Relaxed surfaces of Cs2Na2B10O17 (C2/c)

Miller indices refer to the conventional cell with roughly a = 21.6 Å, b = 6.6 Å, c = 11.1 Å, beta = 105.4°. A slab's termination, or an adsorbate's site, needn't be the most stable one. Unless it was free, the lattice is the bulk crystal's, which may come from another functional.

A (201) slab (40 B, 8 Cs, 8 Na and 68 O atoms), relaxed in r2SCAN:
124
Lattice="6.5743 0 0 3.2872 17.452 0 0 0 29.5797" pbc="T T F"
O 6.611 10.937 8.366
O 5.393 8.984 8.634
B 5.428 10.308 8.741
O 3.534 7.421 8.819
B 6.952 12.163 8.903
B 4.762 7.767 9.043
O 8.228 12.542 9.017
O 5.057 16.728 9.158
O 4.429 11.074 9.332
Na 6.636 15.219 9.319
Cs 2.157 4.744 9.409
O 5.905 12.957 9.37
B 2.393 0.307 9.641
O 3.819 0.33 9.644
B 4.628 12.43 9.564
O 5.704 6.98 9.752
B 4.744 1.258 10.027
Cs 8.222 9.008 10.048
O 3.704 13.263 10.049
O 6.056 0.785 10.12
O 5.665 4.641 10.119
O 1.805 1.427 10.292
O 4.459 2.546 10.31
B 8.829 13.062 10.261
B 0.475 1.663 10.533
B 5.223 5.88 10.453
Na 3.462 15.945 10.453
O 8.278 14.343 10.638
B 5.417 3.482 10.987
O 6.73 2.81 11.176
O 8.62 12.033 11.319
O 4.351 6.079 11.482
O 6.45 15.366 11.768
B 7.771 14.72 11.931
O 4.848 3.831 12.26
Na 2.987 2.363 12.432
B 7.844 12.294 12.401
B 6.104 16.535 12.38
O 4.785 16.84 12.491
B 4.211 5.085 12.568
O 8.725 15.642 12.582
O 2.766 4.796 12.795
O 7.565 13.555 12.826
Cs 4.477 8.773 12.928
O 7.097 17.363 12.897
B 8.416 16.906 12.979
O 7.278 11.239 13.092
B 1.838 5.632 13.314
Cs 4.546 13.675 13.33
O 7.101 5.157 13.433
O 6.048 0.311 13.479
O 7.442 8.936 13.489
B 0.917 0.06 13.683
O 2.124 6.904 13.701
Na 6.301 2.884 13.752
O 4.786 5.731 13.78
B 7.847 10.19 13.796
O 1.537 1.327 13.942
B 6.106 5.98 13.965
B 7.741 7.795 14.397
O 6.463 7.107 14.646
O 2.199 10.455 14.757
O 4.375 16.542 14.822
O 3.399 2.438 14.934
B 2.121 1.751 15.183
B 3.756 3.566 15.615
O 1.75 8.218 15.638
O 5.076 3.814 15.8
Na 3.56 6.662 15.828
B 5.302 16.807 15.784
O 1.163 2.642 15.879
B 2.371 9.486 15.897
O 2.42 0.609 16.09
O 2.76 4.389 16.147
O 3.814 9.235 16.101
Cs 8.603 13.323 16.25
B 1.449 3.913 16.266
O 5.871 15.759 16.488
B 4.733 10.091 16.601
Cs 5.384 0.772 16.652
O 6.052 9.635 16.682
O 7.095 4.75 16.785
O 5.583 13.443 16.754
B 5.651 4.46 17.011
O 4.424 11.356 16.998
Na 6.875 7.183 17.148
O 8.364 10.158 17.088
B 7.045 10.462 17.199
B 5.304 14.704 17.179
O 5.014 5.714 17.319
B 5.377 12.277 17.648
O 6.698 11.632 17.812
O 5.511 3.467 18.098
O 4.528 14.965 18.26
O 3.132 6.736 18.404
B 4.445 6.064 18.593
O 4.87 12.654 18.942
B 2.812 7.883 19.047
B 4.638 3.666 19.127
Na 3.112 11.053 19.126
O 5.402 6.999 19.27
O 8.056 8.119 19.288
B 4.32 13.935 19.318
Cs 1.639 0.538 19.531
O 4.197 4.905 19.46
O 3.806 8.761 19.459
O 2.871 13.735 19.531
B 5.117 8.287 19.553
O 4.157 2.566 19.828
O 6.043 9.216 19.936
B 7.469 9.239 19.939
B 8.521 14.568 20.015
Cs 1.13 4.802 20.17
O 7.244 14.041 20.21
O 8.72 15.924 20.247
Na 6.513 11.778 20.26
O 8.092 10.269 20.422
B 5.099 1.779 20.536
O 4.921 14.456 20.562
B 6.197 14.835 20.676
O 6.327 2.125 20.761
B 7.72 16.69 20.839
O 4.469 0.562 20.946
O 6.537 16.061 21.214

A (100) slab (20 B, 4 Cs, 4 Na and 34 O atoms), relaxed in r2SCAN with the first 18 atoms held:
62
Lattice="6.5743 0 0 0 11.0616 0 0 0 26.188" pbc="T T F"
O 1.029 2.206 11.305
O 5.545 7.737 11.305
O 2.38 4.166 11.436
O 4.194 9.697 11.436
Cs 5.306 4.556 11.803
Cs 1.268 10.087 11.803
B 1.968 2.97 11.924
B 4.606 8.501 11.924
O 2.551 2.516 13.094
O 4.023 8.046 13.094
B 1.968 2.061 14.264
B 4.606 7.592 14.264
Cs 5.306 0.475 14.385
Cs 1.268 6.006 14.385
O 2.38 0.866 14.752
O 4.194 6.396 14.752
O 1.029 2.825 14.883
O 5.545 8.356 14.883
Na 6.057 4.562 8.634
Na 0.518 10.093 8.634
O 1.496 1.074 9.238
O 5.079 6.604 9.238
O 1.499 3.497 9.272
O 5.076 9.027 9.272
B 2.822 0.78 9.389
O 3.398 4.994 9.435
B 3.752 6.311 9.389
O 3.176 10.525 9.435
O 3.773 1.772 9.533
O 6.027 2.393 9.491
O 2.802 7.303 9.533
O 0.548 7.923 9.491
B 5.103 1.417 9.694
B 1.471 6.948 9.694
B 0.903 2.319 9.802
B 5.671 7.85 9.802
O 5.444 0.15 10.031
B 2.107 4.542 10.013
O 1.13 5.681 10.031
B 4.467 10.073 10.013
B 2.107 0.489 16.175
O 5.444 4.881 16.157
B 4.467 6.02 16.175
O 1.13 10.412 16.157
B 0.903 2.712 16.386
B 5.671 8.243 16.386
B 5.103 3.614 16.494
B 1.471 9.145 16.494
O 6.027 2.639 16.697
O 3.773 3.259 16.655
O 0.548 8.169 16.697
O 2.802 8.79 16.655
O 3.398 0.037 16.753
B 2.822 4.251 16.799
O 3.176 5.568 16.753
B 3.752 9.782 16.799
O 1.499 1.535 16.916
O 5.076 7.066 16.916
O 1.496 3.958 16.95
O 5.079 9.489 16.95
Na 6.057 0.469 17.554
Na 0.518 6 17.554

A (110) slab (40 B, 8 Cs, 8 Na and 68 O atoms), relaxed in r2SCAN with the first 48 atoms held:
124
Lattice="11.0616 0 0 -2.8903 10.9874 0 0 0 28.5096" pbc="T T F"
Cs 1.915 5.442 11.942
B 7.43 3.496 12.21
Na 6.214 0.825 12.331
O 10.125 2.521 12.606
B 5.86 5.348 12.646
O 5.716 8.453 12.635
B 3.612 2.583 12.661
Cs 8.896 7.907 12.715
O 0.015 10.361 12.719
Na 0.683 0.666 12.839
O 7.056 4.759 12.893
O 2.305 2.61 13.049
B 5.632 9.918 12.957
O 2.242 9.633 13.14
O 7.836 2.541 13.269
B 4.952 7.581 13.346
O 4.594 2.215 13.582
B 9.143 2.297 13.573
O 5.406 6.29 13.553
B 1.002 9.978 13.565
O 4.459 10.241 13.725
O 6.888 10.246 13.678
O 3.756 7.924 13.886
B 3.381 9.351 14.046
B 1.9 2.789 14.463
O 1.525 4.217 14.624
O 0.822 1.9 14.785
O 9.455 1.894 14.832
B 4.279 2.163 14.945
B 7.2 9.843 14.937
O 0.687 9.925 14.928
O -0.125 5.85 14.957
B 0.329 4.559 15.163
O 8.507 9.599 15.241
O 3.039 2.508 15.369
O 2.976 9.531 15.46
B -0.351 2.223 15.553
O -1.775 7.381 15.616
Na 7.488 0.487 15.67
O 5.266 1.78 15.791
Cs 7.446 4.234 15.795
B 1.669 9.557 15.849
O -0.434 3.688 15.874
B -0.579 6.792 15.863
O 6.218 9.619 15.904
Na 1.957 0.328 16.178
B -2.149 8.645 16.299
Cs 3.366 6.699 16.567
O 9.927 2.498 8.547
O 3.246 4.331 8.472
B 1.891 4.5 8.548
O 1.06 3.451 8.601
O 1.389 5.805 8.717
O -0.84 4.925 8.826
O 3.72 1.983 8.937
B 4.07 3.299 8.945
B 0.011 5.989 8.876
O 0.242 0.525 9.008
B 10.145 1.227 9.039
B -0.319 3.565 9.084
O -0.494 7.233 9.123
O -1.789 9.187 9.197
O 5.724 0.657 9.276
Cs 7.447 6.085 9.28
Na 7.301 2.182 9.418
O 5.24 3.73 9.521
B 4.489 0.928 9.605
B -0.701 8.514 9.647
O 9.048 0.701 9.73
B -2.335 10.354 9.906
Na 1.822 1.924 10.144
Cs 3.146 8.974 10.07
O -0.203 3.367 10.576
O 0.114 8.971 10.649
O 7.492 9.914 10.609
O 3.841 0.273 10.661
B 6.406 10.712 10.694
O -1.411 10.832 10.922
B 5.215 3.68 10.994
B -0.065 10.376 11.196
O 8.586 3.776 11.281
O 3.925 3.051 11.429
O 6.358 2.953 11.454
B 9.821 3.237 11.45
O 5.139 5.07 11.531
O 5.51 10.672 11.706
O -0.229 1.468 16.804
O 0.142 7.07 16.979
B 6.521 8.904 17.059
O 1.356 9.09 17.081
O -1.077 9.188 17.056
O 7.757 8.364 17.229
B 5.346 1.764 17.313
B 0.066 8.461 17.515
O 6.692 1.309 17.587
O 4.331 0.881 17.849
B 9.937 1.429 17.815
O 8.85 2.227 17.901
O 5.167 3.17 17.861
O 5.484 8.774 17.934
Cs 2.135 3.166 18.439
Na 3.459 10.217 18.366
B 7.616 1.787 18.604
O 10.185 0.452 18.78
B 3.683 0.225 18.904
B 5.982 3.627 18.863
O 0.041 8.41 18.988
Na -2.02 9.959 19.091
O 2.447 0.496 19.233
Cs 8.896 6.056 19.23
O 7.07 2.953 19.313
O 5.775 4.908 19.386
B 5.6 8.575 19.425
O 7.93 0.629 19.502
B 6.198 10.914 19.471
B 5.271 6.152 19.634
B 1.211 8.841 19.564
O 1.561 10.158 19.572
O 6.121 7.216 19.684
O 3.892 6.335 19.793
O 4.221 8.69 19.909
B 3.39 7.64 19.961
O 2.036 7.81 20.037
O 6.416 9.643 19.962

A (111) slab (40 B, 8 Cs, 8 Na and 68 O atoms), relaxed in r2SCAN with the first 52 atoms held:
124
Lattice="11.3612 0 0 0.9119 12.8354 0 0 0 28.3817" pbc="T T F"
O 11.437 6.005 11.913
O 11.424 8.387 12.012
B 10.788 7.191 12.064
B 5.37 3.128 12.175
B 1.538 8.465 12.153
Na 4.535 12.711 12.218
O 7.524 5.82 12.313
B 1.514 5.907 12.337
O 9.424 7.195 12.298
O 6.368 10.919 12.294
O 2.124 7.201 12.492
B 5.719 9.742 12.467
O 1.605 0.901 12.667
O 5.18 5.838 12.733
O 10.625 0.243 12.891
B 2.173 10.745 12.942
O 4.579 3.587 13.235
O 1.815 9.458 13.217
Cs 10.099 3.482 13.418
B 0.626 0.285 13.524
B 4.612 4.938 13.586
O 1.512 5.128 13.6
O 5.098 9.408 13.624
O 1.878 11.712 13.849
Na 2.372 2.746 13.973
Cs 10.338 10.299 14.015
Cs 6.678 0.208 14.367
Na 3.282 7.761 14.409
O 4.689 11.631 14.533
O 0.557 1.099 14.758
O 4.143 5.38 14.782
B 1.043 5.569 14.796
B 5.029 10.223 14.858
Cs 6.917 7.026 14.963
O 1.076 6.92 15.147
O 3.84 1.049 15.164
B 4.394 12.598 15.44
O 6.391 10.265 15.491
O 0.474 4.669 15.649
O 4.05 9.607 15.715
B 11.297 0.766 15.914
O 3.531 3.306 15.889
B 4.141 4.6 16.045
O 7.592 3.313 16.083
O 9.492 4.687 16.069
O 11.559 12.423 16.087
B 4.116 2.042 16.229
B 11.646 7.379 16.206
Na 2.031 10.632 16.164
B 6.228 3.317 16.317
O 5.592 2.12 16.37
O 5.579 4.502 16.468
Cs 0.762 0.289 8.059
O 3.385 1.531 8.375
Na 4.612 12.216 9.162
O 6.263 8.122 9.274
Cs 10.714 9.558 9.445
O 2.855 10.708 9.38
B 2.962 2.042 9.506
O 2.915 3.413 9.866
O 6.49 10.439 9.875
B 6.733 7.033 10.007
B 6.119 9.171 10.15
O 8.075 7.107 10.374
O 2.43 1.157 10.481
O 5.921 6.082 10.481
B 2.592 10.225 10.577
O 6.354 12.652 10.684
O 11.416 1.103 10.806
O 2.064 8.956 10.843
B 2.159 3.861 10.931
Na 3.759 6.931 10.905
O 10.395 12.583 10.877
B 6.909 11.312 10.958
O 8.386 11.377 11.008
B 9.051 12.557 11.061
B 6.071 0.889 11.225
O 7.448 0.909 11.337
O 2.276 5.17 11.312
B 1.378 1.544 11.401
O 5.641 8.835 11.413
B 10.541 0.408 11.541
O 6.215 3.951 11.547
O 1.335 3.003 11.612
B 8.352 6.649 11.654
O 2.779 11.054 11.739
B 6.205 5.394 11.755
O 5.278 1.788 11.878
O 11.738 8.719 16.503
B 10.811 5.113 16.627
O 3.788 12.289 16.643
B 8.664 3.858 16.728
O 10.801 6.556 16.835
O 4.32 7.504 16.77
B 6.475 10.1 16.84
O 11.375 1.673 16.969
B 4.277 8.963 16.98
O 9.568 9.598 17.045
O 3.379 5.337 17.07
B 10.945 9.619 17.157
B 8.877 10.786 17.32
O 9.542 11.966 17.374
B 11.019 12.031 17.424
O 3.591 1.551 17.539
Na 1.896 3.576 17.477
B 3.496 6.646 17.451
O 7.533 10.76 17.505
O 5.6 9.405 17.576
O 11.574 10.691 17.697
B 3.063 0.282 17.805
O 11.095 4.426 17.901
O 3.225 9.351 17.901
O 8.941 3.401 18.008
B 10.897 1.337 18.232
B 10.283 3.474 18.374
O 10.526 0.068 18.507
O 2.739 7.094 18.516
Cs 6.302 0.949 18.936
B 2.693 8.465 18.876
O 3.711 12.634 19.002
O 10.753 2.385 19.108
Na 1.955 11.127 19.22
O 2.27 8.977 20.007
Cs 4.893 10.219 20.323
